Relaxed structures from a DFT study of interstitial H near the interface of SiO2 on the polar faces of 4H-SiC

They can include metastable forms and reference structures, such as a clean host or a free molecule. Learned potentials proposed many of the starting structures, and made any amorphous part.

A periodic cell (C91H9O63Si120, net moment 1 μB), relaxed in r2SCAN:
283
Lattice="11.0972 0 0 -0.4268 11.089 0 -0.8096 0.6209 25.9901" pbc="T T T"
C 4.041 4.65 0.484
C 4.914 1.651 0.616
C 3.15 7.637 0.605
C 10.832 0.123 0.737
C 7.943 1.057 0.724
C 1.873 2.395 0.735
C 0.956 5.313 0.717
C 6.147 6.872 0.681
C 8.259 9.041 0.685
C 2.298 10.573 0.738
C 9.994 3.07 0.753
C 7.012 3.904 0.762
C 9.159 6.077 0.815
C 0.164 8.299 0.786
C 5.285 9.827 0.765
Si 3.61 2.909 1.222
Si 2.742 5.865 1.17
Si 6.573 2.19 1.337
Si 5.719 5.143 1.292
Si 7.835 7.338 1.35
Si 4.865 8.094 1.326
Si 1.875 8.833 1.329
Si 7.016 10.333 1.269
Si 4.017 11.058 1.344
Si 1.437 0.679 1.367
Si 0.588 3.581 1.372
Si 8.716 4.326 1.382
Si -0.245 6.598 1.43
Si 9.963 9.514 1.367
Si 9.622 1.379 1.483
C 3.601 2.908 3.149
C 2.736 5.851 3.112
C 1.453 0.674 3.244
C 6.574 2.159 3.218
C 0.601 3.619 3.244
C 5.712 5.121 3.185
C 7.858 7.328 3.227
C 4.861 8.082 3.203
C 1.89 8.811 3.214
C 9.984 9.533 3.246
C 7.018 10.316 3.181
C 4.019 11.048 3.221
C 9.583 1.399 3.315
C 8.719 4.361 3.251
C -0.24 6.583 3.276
Si 6.158 0.435 3.847
Si 3.167 1.184 3.843
Si 5.294 3.393 3.826
Si 2.32 4.134 3.809
Si 7.423 5.6 3.846
Si 4.432 6.351 3.807
Si 1.481 7.076 3.84
Si 6.572 8.581 3.825
Si 0.193 1.903 3.896
Si 8.279 2.635 3.88
Si 10.431 4.851 3.88
Si 9.566 7.814 3.877
Si 3.592 9.317 3.851
Si 0.606 10.034 3.867
Si 8.707 10.764 3.884
C 6.155 0.419 5.743
C 3.17 1.173 5.748
C 5.297 3.382 5.732
C 2.329 4.126 5.723
C 7.428 5.598 5.737
C 4.439 6.345 5.717
C 1.479 7.076 5.736
C 6.576 8.566 5.727
C 3.593 9.305 5.747
C 0.187 1.899 5.779
C 8.282 2.634 5.761
C 10.428 4.852 5.76
C 9.57 7.81 5.761
C 0.607 10.031 5.763
C 8.711 10.757 5.768
Si 1.468 0.671 6.391
Si 9.566 1.399 6.375
Si 6.572 2.141 6.368
Si 3.599 2.894 6.375
Si 0.626 3.631 6.37
Si 8.713 4.364 6.364
Si 5.716 5.113 6.351
Si 2.748 5.846 6.371
Si -0.23 6.581 6.362
Si 7.851 7.33 6.355
Si 4.87 8.069 6.36
Si 1.894 8.801 6.379
Si 9.997 9.535 6.389
Si 7.001 10.281 6.384
Si 4.023 11.028 6.379
C 8.721 4.365 8.247
C 5.716 5.119 8.239
C -0.223 6.589 8.243
C 7.852 7.339 8.235
C 1.468 0.677 8.286
C 9.567 1.399 8.253
C 6.57 2.135 8.256
C 3.603 2.893 8.281
C 0.634 3.635 8.253
C 2.749 5.848 8.274
C 4.876 8.071 8.26
C 1.897 8.804 8.275
C 10.001 9.543 8.278
C 7.004 10.286 8.281
C 4.024 11.028 8.282
Si 10.029 3.115 8.846
Si 6.983 3.866 8.834
Si 9.152 6.122 8.825
Si 7.864 0.925 8.908
Si 4.873 1.659 8.932
Si 1.899 2.408 8.918
Si 4.024 4.616 8.912
Si 1.043 5.354 8.903
Si 6.154 6.839 8.884
Si 3.179 7.573 8.91
Si 0.188 8.309 8.896
Si 8.287 9.054 8.898
Si 5.299 9.791 8.914
Si 2.321 10.53 8.909
Si -0.674 11.274 8.902
C 10.043 3.106 10.712
C 6.978 3.859 10.69
C 9.154 6.129 10.678
C 7.871 0.932 10.825
C 1.901 2.418 10.83
C 4.031 4.619 10.825
C 1.045 5.352 10.821
C 6.159 6.839 10.787
C 3.185 7.577 10.823
C 0.187 8.305 10.792
C 8.289 9.055 10.797
C 5.302 9.792 10.825
C 2.319 10.533 10.804
C -0.675 11.283 10.799
C 4.873 1.659 10.866
Si 8.725 4.365 11.107
Si 1.464 0.685 11.41
Si 9.582 1.436 11.449
Si 6.598 2.174 11.448
Si 5.763 5.101 11.392
Si -0.265 6.571 11.398
Si 7.875 7.31 11.39
Si 1.889 8.808 11.419
Si 10.006 9.552 11.396
Si 7.014 10.288 11.437
Si 3.595 2.91 11.494
Si 0.597 3.63 11.455
Si 2.758 5.853 11.454
Si 4.895 8.068 11.462
Si 4.015 11.007 11.474
C 8.733 4.347 12.834
C 1.472 0.684 13.274
C 5.81 5.088 13.281
C -0.29 6.542 13.306
C 7.895 7.28 13.294
C 1.873 8.803 13.301
C 10.011 9.568 13.273
C 7.016 10.287 13.332
C 9.579 1.463 13.435
C 6.614 2.184 13.389
C 0.561 3.635 13.42
C 2.779 5.866 13.369
C 4.913 8.062 13.416
C 4.015 10.987 13.403
C 3.579 2.927 13.465
Si 7.631 5.448 13.807
Si 8.35 2.885 13.889
Si 10.191 4.802 13.859
Si 4.55 6.306 13.931
Si 1.415 7.079 13.902
Si 9.591 7.823 13.852
Si 0.613 10.051 13.891
Si 8.724 10.79 13.929
Si 6.165 0.434 13.96
Si 3.161 1.155 13.961
Si 0.219 1.883 13.994
Si 5.342 3.419 13.966
Si 2.247 4.199 14.041
Si 6.657 8.536 13.968
Si 3.552 9.225 14.031
C 8.714 4.413 15.159
H 1.258 7.149 15.352
O 9.536 7.959 15.49
O 0.672 10.218 15.545
O 6.057 0.432 15.584
O 2.961 1.04 15.6
O 5.499 3.626 15.609
O 4.786 6.17 15.573
O 6.984 8.58 15.61
O 8.731 10.54 15.57
O 0.423 1.666 15.666
O 2.019 4.475 15.675
O 3.325 8.953 15.661
Si 8.485 9.027 16.125
Si 1.535 0.555 16.216
H 8.695 4.454 16.245
Si 5.195 4.919 16.53
Si 6.231 0.759 17.133
H 10.398 1.687 17.078
Si 2.417 5.14 17.097
O 2.44 6.755 17.125
Si 3.081 8.254 17.11
O 7.454 1.808 17.297
O 3.897 4.592 17.45
O 4.902 1.477 17.744
O 6.301 5.271 17.663
O 8.761 8.985 17.7
O 1.662 0.433 17.826
O 4.542 8.19 17.796
O 6.086 10.426 17.88
O 10.019 1.496 17.951
O 2.089 9.105 18.078
O 1.504 4.582 18.33
Si 8.616 2.137 18.367
O 8.796 3.757 18.548
Si 5.583 9.079 18.636
O 8.987 6.502 18.693
Si 8.396 8.006 18.92
Si 1.492 10.345 18.93
O 6.788 8.072 19.043
Si 4.59 2.219 19.149
O 3.022 2.601 19.294
Si 5.928 5.038 19.261
O 5.514 3.49 19.442
Si 8.753 5.089 19.461
Si 1.89 3.678 19.623
O 8.13 1.434 19.746
O 0.076 10.039 19.652
H 4.901 5.948 19.759
O 4.864 9.553 19.993
O 7.291 5.217 20.136
O 0.545 2.964 20.188
O 2.514 10.681 20.164
O 4.992 1.161 20.289
O 9.069 8.59 20.264
O 9.929 4.937 20.602
Si 4.067 10.769 20.676
Si 10.078 9.734 20.79
O 2.403 4.663 20.862
H 0.19 6.336 21.028
Si 8.622 1.175 21.255
Si -0.513 3.574 21.261
O 9.24 11.017 21.294
O 9.462 2.52 21.66
O 0.865 6.613 21.695
O -0.242 9.042 22.053
O 7.323 0.947 22.195
Si 1.675 5.126 22.218
O 4.502 10.682 22.231
O 0.407 4.157 22.5
Si 0.097 7.709 22.839
Si 5.597 11.552 23.076
O 9.905 6.824 23.209
O 2.519 5.591 23.472
O 5.199 1.626 23.798
O 1.206 7.869 23.956
O 8.833 4.461 24.055
O 3.992 3.717 24.159
O 3.934 8.198 24.247
O 6.657 8.273 24.247
O 2.602 1.573 24.328
O 9.732 2.036 24.275
O 5.06 6.001 24.282
O 2.329 10.108 24.293
O 8.685 10.385 24.299
O 6.14 10.684 24.305
O -0.028 11.245 24.306
Si 9.541 5.875 24.494
Si 3.666 5.199 24.621
Si 4.038 2.226 24.734
Si 5.318 7.524 24.814
Si 2.452 8.577 24.769
Si 7.294 9.691 24.832
Si 1.47 11.325 24.895
Si 9.607 11.636 24.874
Si 8.774 3.127 25.03
O 7.422 2.155 25.303
O -0.115 5.719 25.257
O 8.489 6.757 25.344
H 0.982 3.024 25.63
H 6.245 4.512 25.658
H -0.677 8.881 25.68
H 4.448 10.461 25.663

A periodic cell (C91H9O63Si120, charge +1), relaxed in HSE06:
283
Lattice="11.0972 0 0 -0.4268 11.089 0 -0.8096 0.6209 25.9901" pbc="T T T"
C 4.056 4.624 0.51
C 3.159 7.612 0.635
C 7.957 1.035 0.74
C 4.929 1.623 0.652
C 0.966 5.29 0.722
C 6.148 6.853 0.706
C 8.267 9.023 0.707
C 10.844 0.106 0.769
C 1.884 2.37 0.764
C 10.01 3.043 0.787
C 7.027 3.88 0.781
C 9.182 6.06 0.795
C 0.177 8.282 0.808
C 5.298 9.806 0.786
C 2.312 10.549 0.763
Si 3.623 2.886 1.244
Si 2.748 5.84 1.182
Si 5.733 5.12 1.304
Si 4.87 8.077 1.34
Si 7.026 10.316 1.282
Si 1.455 0.652 1.388
Si 6.592 2.166 1.359
Si 0.604 3.568 1.391
Si 8.731 4.312 1.392
Si -0.23 6.576 1.438
Si 7.849 7.313 1.35
Si 1.888 8.809 1.354
Si 9.976 9.491 1.385
Si 4.029 11.033 1.369
Si 9.626 1.355 1.507
C 2.747 5.833 3.125
C 6.59 2.143 3.239
C 3.617 2.889 3.164
C 5.724 5.103 3.197
C 7.873 7.31 3.229
C 4.873 8.063 3.218
C 1.901 8.797 3.235
C 7.03 10.304 3.194
C 4.031 11.028 3.243
C 1.465 0.659 3.262
C 9.599 1.381 3.335
C 0.616 3.601 3.262
C 8.733 4.35 3.26
C -0.226 6.563 3.287
C 9.995 9.514 3.261
Si 5.306 3.378 3.846
Si 2.339 4.117 3.824
Si 4.445 6.333 3.826
Si 6.588 8.563 3.836
Si 6.167 0.421 3.865
Si 3.182 1.17 3.859
Si 0.208 1.887 3.923
Si 8.295 2.626 3.892
Si 10.442 4.836 3.892
Si 7.435 5.587 3.855
Si 1.494 7.063 3.852
Si 9.578 7.796 3.888
Si 3.603 9.299 3.868
Si 0.615 10.018 3.883
Si 8.722 10.743 3.902
C 5.311 3.374 5.742
C 2.342 4.118 5.731
C 7.44 5.589 5.742
C 4.451 6.336 5.726
C 1.492 7.066 5.744
C 6.588 8.558 5.732
C 6.168 0.41 5.753
C 3.182 1.166 5.758
C 0.199 1.891 5.793
C 8.295 2.626 5.768
C 10.441 4.842 5.767
C 9.583 7.8 5.767
C 3.605 9.297 5.758
C 0.619 10.023 5.773
C 8.722 10.748 5.778
Si 1.48 0.662 6.402
Si 9.577 1.389 6.384
Si 6.584 2.131 6.376
Si 3.611 2.886 6.385
Si 0.639 3.622 6.378
Si 8.726 4.355 6.37
Si 5.727 5.105 6.358
Si 2.761 5.837 6.38
Si -0.218 6.572 6.368
Si 7.862 7.321 6.359
Si 4.883 8.06 6.369
Si 1.906 8.791 6.388
Si 10.008 9.525 6.397
Si 7.013 10.271 6.394
Si 4.035 11.02 6.389
C 8.731 4.354 8.246
C 5.726 5.108 8.239
C -0.212 6.578 8.242
C 7.861 7.329 8.233
C 1.479 0.666 8.29
C 9.577 1.387 8.254
C 6.581 2.122 8.256
C 3.613 2.881 8.281
C 0.645 3.624 8.254
C 2.759 5.838 8.276
C 4.886 8.06 8.262
C 1.907 8.793 8.276
C 10.011 9.531 8.279
C 7.013 10.276 8.284
C 4.035 11.017 8.284
Si 10.04 3.102 8.844
Si 6.992 3.854 8.83
Si 9.163 6.112 8.82
Si 7.874 0.914 8.911
Si 4.883 1.648 8.935
Si 1.91 2.397 8.92
Si 4.034 4.604 8.912
Si 1.053 5.343 8.906
Si 6.164 6.828 8.884
Si 3.189 7.562 8.911
Si 0.198 8.297 8.897
Si 8.296 9.043 8.899
Si 5.308 9.78 8.918
Si 2.332 10.519 8.912
Si -0.664 11.262 8.904
C 10.053 3.091 10.704
C 6.984 3.846 10.68
C 9.163 6.119 10.668
C 7.879 0.92 10.821
C 1.909 2.407 10.826
C 4.04 4.606 10.819
C 1.053 5.34 10.815
C 6.166 6.828 10.781
C 3.194 7.565 10.816
C 0.195 8.293 10.786
C 8.295 9.043 10.794
C 5.31 9.782 10.823
C 2.329 10.522 10.801
C -0.667 11.272 10.795
C 4.881 1.648 10.863
Si 8.733 4.353 11.085
Si 1.473 0.673 11.403
Si 9.588 1.423 11.445
Si 6.607 2.163 11.441
Si 0.605 3.619 11.449
Si 5.772 5.09 11.381
Si 2.767 5.841 11.446
Si -0.256 6.558 11.389
Si 7.883 7.297 11.381
Si 1.898 8.797 11.411
Si 10.014 9.54 11.388
Si 7.02 10.278 11.436
Si 3.602 2.898 11.492
Si 4.902 8.058 11.458
Si 4.024 10.998 11.476
C 8.742 4.337 12.81
C 1.477 0.675 13.263
C 5.82 5.079 13.265
C -0.283 6.529 13.29
C 7.902 7.267 13.28
C 1.88 8.794 13.286
C 10.017 9.555 13.26
C 7.02 10.28 13.329
C 9.583 1.451 13.423
C 6.623 2.179 13.373
C 0.566 3.623 13.406
C 2.788 5.857 13.353
C 4.921 8.054 13.403
C 4.024 10.982 13.405
C 3.584 2.919 13.457
Si 10.197 4.79 13.835
Si 7.64 5.435 13.783
Si 9.599 7.81 13.836
Si 8.358 2.879 13.862
Si 5.35 3.412 13.949
Si 4.559 6.296 13.914
Si 1.423 7.069 13.884
Si 0.619 10.042 13.875
Si 8.732 10.774 13.921
Si 6.174 0.436 13.962
Si 3.16 1.146 13.958
Si 0.223 1.871 13.984
Si 2.251 4.193 14.026
Si 6.666 8.525 13.955
Si 3.557 9.218 14.02
C 8.723 4.401 15.125
H 1.262 7.141 15.332
O 9.543 7.938 15.471
O 0.669 10.206 15.523
O 6.085 0.488 15.586
O 2.946 1.029 15.592
O 5.512 3.62 15.588
O 2.008 4.482 15.65
O 4.806 6.158 15.55
O 6.996 8.562 15.591
O 3.325 8.96 15.643
O 8.741 10.514 15.557
O 0.414 1.648 15.652
Si 8.495 9.002 16.107
Si 1.521 0.537 16.206
H 8.709 4.442 16.21
Si 5.189 4.905 16.505
H 10.373 1.731 17.041
Si 6.208 0.796 17.146
Si 2.41 5.157 17.064
O 2.458 6.765 17.072
Si 3.074 8.266 17.092
O 7.423 1.847 17.372
O 3.883 4.586 17.411
O 4.869 1.5 17.746
O 6.265 5.243 17.674
O 8.765 8.939 17.683
O 4.53 8.222 17.782
O 1.201 11.483 17.814
O 10.016 1.561 17.925
O 6.063 10.456 17.873
O 2.069 9.09 18.061
O 1.502 4.638 18.306
Si 8.614 2.127 18.413
Si 5.56 9.112 18.627
O 8.791 3.747 18.704
O 8.921 6.488 18.777
Si 8.365 8.027 18.934
Si 1.463 10.312 18.925
O 6.763 8.105 19.035
Si 4.49 2.223 19.145
Si 5.768 5.053 19.243
O 2.914 2.589 19.254
O 5.375 3.515 19.471
Si 8.56 5.104 19.495
Si 1.858 3.741 19.606
H 4.751 5.998 19.685
O 0.058 10.005 19.664
O 8.187 1.382 19.78
O 4.85 9.58 19.984
O 0.429 3.124 20.114
O 7.117 5.245 20.158
O 2.484 10.653 20.159
O 4.905 1.178 20.29
O 9.028 8.598 20.276
Si 4.028 10.771 20.673
O 9.652 4.938 20.846
Si -1.003 9.677 20.828
O 2.426 4.623 20.868
Si 8.652 1.111 21.292
Si -0.5 3.532 21.349
O 9.272 10.969 21.351
H 9.637 5.638 21.544
O 9.5 2.457 21.709
O 1.034 6.65 21.74
O -0.257 8.962 22.076
O 7.332 0.912 22.204
Si 1.687 5.226 22.177
O 4.493 10.681 22.22
O 0.421 4.194 22.493
Si 0.205 7.597 22.766
O 9.973 6.664 23.13
Si 5.601 11.514 23.075
O 2.545 5.492 23.503
O 5.223 1.572 23.839
O 1.134 7.87 24.049
O 8.837 4.429 24.099
O 4.09 3.685 24.227
O 9.745 2.013 24.312
O 5.076 5.98 24.317
O 3.917 8.158 24.277
O 6.665 8.237 24.295
O 2.343 10.082 24.33
O 8.698 10.366 24.346
O 6.15 10.635 24.294
O -0.011 11.241 24.339
O 2.629 1.553 24.368
Si 9.586 5.839 24.496
Si 3.685 5.161 24.627
Si 4.071 2.191 24.764
Si 5.308 7.503 24.835
Si 2.428 8.54 24.784
Si 7.302 9.665 24.849
Si 1.489 11.303 24.916
Si 9.623 11.614 24.904
Si 8.79 3.095 25.067
O 7.443 2.122 25.35
O -0.095 5.674 25.291
O 8.556 6.75 25.343
H 0.996 2.997 25.66
H 6.246 4.488 25.677
H -0.652 8.865 25.704
H 4.459 10.438 25.684

A periodic cell (C91H9O63Si120, net moment 1 μB), relaxed in HSE06:
283
Lattice="11.0972 0 0 -0.4268 11.089 0 -0.8096 0.6209 25.9901" pbc="T T T"
C 4.049 4.642 0.508
C 3.157 7.633 0.633
C 7.954 1.056 0.739
C 4.926 1.642 0.657
C 0.959 5.309 0.729
C 6.144 6.872 0.708
C 8.262 9.04 0.707
C 10.84 0.123 0.777
C 1.877 2.389 0.769
C 10.004 3.06 0.799
C 7.022 3.899 0.785
C 9.174 6.077 0.81
C 0.172 8.299 0.811
C 5.295 9.826 0.787
C 2.308 10.569 0.771
Si 3.618 2.906 1.24
Si 2.741 5.86 1.176
Si 5.725 5.138 1.297
Si 4.865 8.095 1.336
Si 7.024 10.336 1.277
Si 1.449 0.67 1.39
Si 6.588 2.185 1.358
Si 0.597 3.588 1.393
Si 8.727 4.329 1.396
Si -0.236 6.593 1.442
Si 7.843 7.33 1.352
Si 1.885 8.827 1.351
Si 9.971 9.508 1.383
Si 4.025 11.052 1.369
Si 9.623 1.374 1.506
C 2.741 5.851 3.126
C 6.585 2.16 3.241
C 3.611 2.907 3.165
C 5.717 5.12 3.197
C 7.866 7.328 3.234
C 4.867 8.081 3.218
C 1.895 8.813 3.236
C 7.024 10.322 3.194
C 4.026 11.045 3.246
C 1.459 0.676 3.266
C 9.592 1.396 3.338
C 0.61 3.617 3.268
C 8.726 4.366 3.266
C -0.231 6.58 3.293
C 9.989 9.529 3.263
Si 5.3 3.396 3.844
Si 2.332 4.134 3.822
Si 4.438 6.35 3.823
Si 6.582 8.58 3.834
Si 6.162 0.437 3.863
Si 3.176 1.187 3.858
Si 0.201 1.904 3.924
Si 8.289 2.642 3.892
Si 10.435 4.852 3.893
Si 7.427 5.603 3.854
Si 1.488 7.08 3.852
Si 9.571 7.812 3.888
Si 3.597 9.315 3.866
Si 0.609 10.034 3.882
Si 8.716 10.759 3.901
C 5.303 3.389 5.742
C 2.335 4.134 5.731
C 7.432 5.604 5.743
C 4.444 6.352 5.725
C 1.485 7.081 5.745
C 6.58 8.574 5.732
C 6.161 0.425 5.752
C 3.175 1.181 5.758
C 0.192 1.905 5.795
C 8.287 2.64 5.77
C 10.434 4.857 5.769
C 9.575 7.815 5.768
C 3.598 9.312 5.758
C 0.612 10.037 5.773
C 8.714 10.762 5.778
Si 1.473 0.677 6.401
Si 9.569 1.403 6.383
Si 6.576 2.146 6.374
Si 3.604 2.901 6.384
Si 0.632 3.637 6.377
Si 8.718 4.37 6.369
Si 5.72 5.12 6.356
Si 2.754 5.852 6.379
Si -0.225 6.587 6.367
Si 7.855 7.336 6.358
Si 4.875 8.075 6.366
Si 1.899 8.806 6.386
Si 10.001 9.54 6.396
Si 7.005 10.286 6.393
Si 4.028 11.035 6.387
C 8.722 4.367 8.245
C 5.717 5.122 8.237
C -0.22 6.592 8.241
C 7.853 7.343 8.232
C 1.471 0.68 8.288
C 9.568 1.4 8.252
C 6.572 2.136 8.255
C 3.605 2.895 8.28
C 0.637 3.638 8.253
C 2.751 5.851 8.274
C 4.878 8.074 8.26
C 1.899 8.806 8.274
C 10.002 9.545 8.278
C 7.005 10.289 8.282
C 4.026 11.031 8.282
Si 10.032 3.115 8.843
Si 6.983 3.867 8.829
Si 9.154 6.125 8.818
Si 7.865 0.928 8.911
Si 4.874 1.661 8.935
Si 1.901 2.411 8.919
Si 4.025 4.618 8.912
Si 1.044 5.356 8.905
Si 6.155 6.841 8.882
Si 3.18 7.575 8.91
Si 0.19 8.31 8.896
Si 8.287 9.056 8.898
Si 5.3 9.794 8.916
Si 2.323 10.532 8.91
Si -0.673 11.276 8.902
C 10.044 3.103 10.701
C 6.974 3.857 10.677
C 9.154 6.131 10.664
C 7.869 0.932 10.818
C 1.899 2.419 10.822
C 4.029 4.618 10.816
C 1.043 5.352 10.812
C 6.157 6.84 10.777
C 3.185 7.577 10.813
C 0.185 8.304 10.783
C 8.286 9.055 10.79
C 5.3 9.794 10.818
C 2.319 10.534 10.796
C -0.677 11.284 10.791
C 4.871 1.66 10.861
Si 8.724 4.364 11.083
Si 1.463 0.685 11.4
Si 9.578 1.435 11.446
Si 6.597 2.174 11.443
Si 0.595 3.631 11.449
Si 5.763 5.102 11.38
Si 2.756 5.853 11.445
Si -0.266 6.57 11.389
Si 7.873 7.308 11.379
Si 1.888 8.809 11.41
Si 10.005 9.552 11.387
Si 7.011 10.29 11.432
Si 3.592 2.911 11.493
Si 4.892 8.07 11.456
Si 4.013 11.008 11.473
C 8.73 4.347 12.806
C 1.467 0.687 13.255
C 5.809 5.09 13.258
C 2.776 5.868 13.348
C -0.294 6.54 13.287
C 7.892 7.277 13.273
C 1.869 8.805 13.283
C 10.007 9.566 13.254
C 7.01 10.289 13.32
C 9.573 1.461 13.42
C 6.612 2.187 13.372
C 0.554 3.634 13.399
C 4.911 8.064 13.396
C 4.011 10.989 13.394
C 3.573 2.931 13.452
Si 10.184 4.801 13.834
Si 7.63 5.444 13.781
Si 9.587 7.822 13.835
Si 8.347 2.89 13.864
Si 5.34 3.424 13.949
Si 4.547 6.306 13.911
Si 1.412 7.08 13.884
Si 0.609 10.054 13.873
Si 8.72 10.783 13.919
Si 6.16 0.44 13.957
Si 3.151 1.156 13.952
Si 0.215 1.881 13.983
Si 2.236 4.205 14.03
Si 6.656 8.535 13.95
Si 3.547 9.224 14.023
C 8.711 4.415 15.122
H 1.251 7.152 15.331
O 4.786 6.169 15.539
O 9.531 7.951 15.464
O 0.66 10.222 15.517
O 8.727 10.52 15.549
O 6.052 0.459 15.573
O 2.941 1.036 15.581
O 0.416 1.664 15.643
O 5.504 3.637 15.579
O 1.979 4.493 15.645
O 6.985 8.569 15.58
O 3.318 8.949 15.64
Si 8.481 9.01 16.113
Si 1.517 0.551 16.207
H 8.694 4.456 16.207
Si 5.174 4.921 16.505
Si 6.203 0.765 17.137
H 10.379 1.775 17.077
Si 2.389 5.145 17.078
O 2.437 6.758 17.069
Si 3.061 8.256 17.098
O 7.432 1.79 17.321
O 3.866 4.576 17.387
O 6.254 5.284 17.642
O 4.869 1.475 17.735
O 8.745 8.953 17.68
O 4.512 8.208 17.794
O 1.21 11.498 17.807
O 9.999 1.559 17.938
O 6.051 10.421 17.852
O 2.05 9.097 18.041
O 1.495 4.61 18.313
Si 8.591 2.169 18.38
O 8.698 3.79 18.509
Si 5.565 9.085 18.63
O 8.931 6.488 18.702
Si 8.377 7.997 18.923
Si 1.463 10.322 18.921
O 6.767 8.082 19.023
Si 4.528 2.231 19.131
Si 5.853 5.05 19.235
O 2.966 2.619 19.263
O 5.455 3.499 19.406
Si 8.671 5.085 19.482
Si 1.866 3.73 19.636
H 4.804 5.951 19.701
O 0.058 10.03 19.651
O 8.161 1.47 19.774
O 4.871 9.573 19.989
O 7.194 5.243 20.121
O 2.51 10.65 20.132
O 0.5 3.041 20.162
O 4.935 1.178 20.277
O 9.035 8.604 20.251
O 9.753 4.867 20.653
Si 4.051 10.776 20.659
Si 10.078 9.697 20.808
O 2.422 4.668 20.864
Si 8.662 1.173 21.273
Si -0.533 3.614 21.282
O 9.23 10.982 21.303
O 9.534 2.466 21.727
O 1.047 6.706 21.759
H 1.473 1.09 21.889
O -0.253 9.019 22.063
O 7.337 0.949 22.2
Si 1.645 5.253 22.168
O 4.505 10.697 22.212
O 0.403 4.226 22.475
Si 0.187 7.643 22.759
Si 5.613 11.539 23.059
O 9.967 6.798 23.22
O 2.526 5.499 23.503
O 5.213 1.577 23.84
O 1.139 7.931 24.042
O 8.826 4.47 24.124
O 4.112 3.709 24.24
O 9.749 2.041 24.335
O 5.063 6.005 24.32
O 3.924 8.196 24.282
O 6.665 8.257 24.3
O 2.371 10.129 24.349
O 6.156 10.661 24.289
O 2.618 1.594 24.391
O 8.7 10.389 24.355
O -0.011 11.256 24.359
Si 9.584 5.886 24.488
Si 3.669 5.183 24.611
Si 4.074 2.213 24.763
Si 5.305 7.526 24.832
Si 2.429 8.574 24.774
Si 7.302 9.686 24.843
Si 1.49 11.333 24.922
Si 9.621 11.639 24.906
Si 8.789 3.131 25.066
O -0.106 5.678 25.308
O 7.439 2.153 25.354
O 8.546 6.771 25.369
H 0.985 3.018 25.665
H 6.243 4.507 25.681
H -0.656 8.875 25.708
H 4.456 10.459 25.685
